Relaxed surfaces of Pr3SnTe2 (C2/c)

Miller indices refer to the conventional cell with roughly a = 7.9 Å, b = 13.6 Å, c = 7.9 Å, beta = 109.6°. A slab's termination, or an adsorbate's site, needn't be the most stable one. Unless it was free, the lattice is the bulk crystal's, which may come from another functional.

A (131) slab (24 Pr, 8 Sn and 16 Te atoms), relaxed in r2SCAN+rVV10:
48
Lattice="10.1303 0 0 4.0513 12.1908 0 0 0 25.3168" pbc="T T F"
Te 2.016 1.023 7.731
Sn 10.134 5.077 7.736
Te 4.066 7.131 7.714
Te 8.097 9.182 7.7
Te 12.147 11.186 7.706
Sn 6.053 3.07 7.782
Pr 5.088 0.11 8.031
Pr 9.076 2.123 8.002
Pr 3.026 4.083 7.987
Pr 7.135 6.042 8.007
Pr 11.113 8.068 8.043
Pr 5.059 10.171 8.07
Pr 6.074 3.073 11.041
Pr 10.145 5.152 10.973
Pr 3.999 7.201 11.035
Pr 8.1 9.158 11.022
Pr 12.194 11.109 11.025
Te 5.089 0.019 11.102
Pr 2.007 0.979 11.077
Te 9.116 2.045 11.094
Te 3.034 4.074 11.084
Te 7.06 6.118 11.119
Sn 11.108 8.152 11.109
Sn 5.087 10.17 11.092
Sn 1.997 1.037 14.224
Sn 6.107 3.054 14.208
Te 10.154 5.088 14.198
Te 4.05 7.132 14.233
Te 8.099 9.161 14.223
Pr 5.077 10.227 14.239
Te 12.126 11.187 14.214
Pr 5.021 0.098 14.292
Pr 9.115 2.048 14.294
Pr 3.085 4.006 14.282
Pr 7.069 6.054 14.344
Pr 11.14 8.133 14.276
Pr 2.025 1.035 17.247
Pr 6.102 3.139 17.274
Pr 10.079 5.164 17.309
Pr 4.058 7.124 17.329
Pr 8.138 9.083 17.315
Pr 12.127 11.097 17.286
Sn 11.161 8.136 17.535
Te 5.068 0.021 17.611
Te 9.118 2.024 17.617
Te 3.018 4.076 17.602
Sn 7.081 6.129 17.581
Te 5.069 10.183 17.586

A (10-1) slab (24 Pr, 8 Sn and 16 Te atoms), relaxed in r2SCAN+rVV10:
48
Lattice="9.068 0 0 0 13.5886 0 0 0 25.3235" pbc="T T F"
Te 1.146 1.123 7.741
Sn 5.653 1.156 7.734
Sn 1.119 5.638 7.734
Te 5.68 5.671 7.741
Te 1.134 10.213 7.695
Te 5.668 10.17 7.695
Pr 3.397 3.403 7.993
Pr 7.931 3.391 7.993
Pr 3.349 7.876 8.033
Pr 8.004 7.861 8.036
Pr 3.47 12.522 8.036
Pr 7.883 12.507 8.033
Pr 5.733 1.091 10.977
Pr 1.199 5.703 10.977
Pr 1.138 10.196 11.02
Pr 5.672 10.187 11.02
Pr 1.077 1.087 11.08
Te 3.402 3.352 11.095
Te 7.936 3.442 11.095
Pr 5.611 5.707 11.08
Te 7.938 7.913 11.13
Sn 3.405 7.969 11.092
Sn 7.939 12.413 11.092
Te 3.404 12.47 11.13
Te 5.664 1.119 14.194
Sn 1.129 1.175 14.232
Sn 5.663 5.619 14.232
Te 1.13 5.676 14.194
Pr 3.457 7.882 14.244
Te 1.132 10.146 14.228
Te 5.667 10.237 14.228
Pr 7.991 12.501 14.244
Pr 3.396 3.402 14.303
Pr 7.93 3.393 14.303
Pr 7.869 7.886 14.346
Pr 3.335 12.497 14.346
Pr 1.185 1.082 17.29
Pr 5.598 1.066 17.287
Pr 1.064 5.728 17.287
Pr 5.719 5.712 17.29
Pr 1.137 10.198 17.331
Pr 5.671 10.185 17.331
Te 3.4 3.419 17.629
Te 7.934 3.376 17.629
Te 3.388 7.918 17.583
Sn 7.949 7.95 17.589
Sn 3.415 12.433 17.589
Te 7.922 12.465 17.583
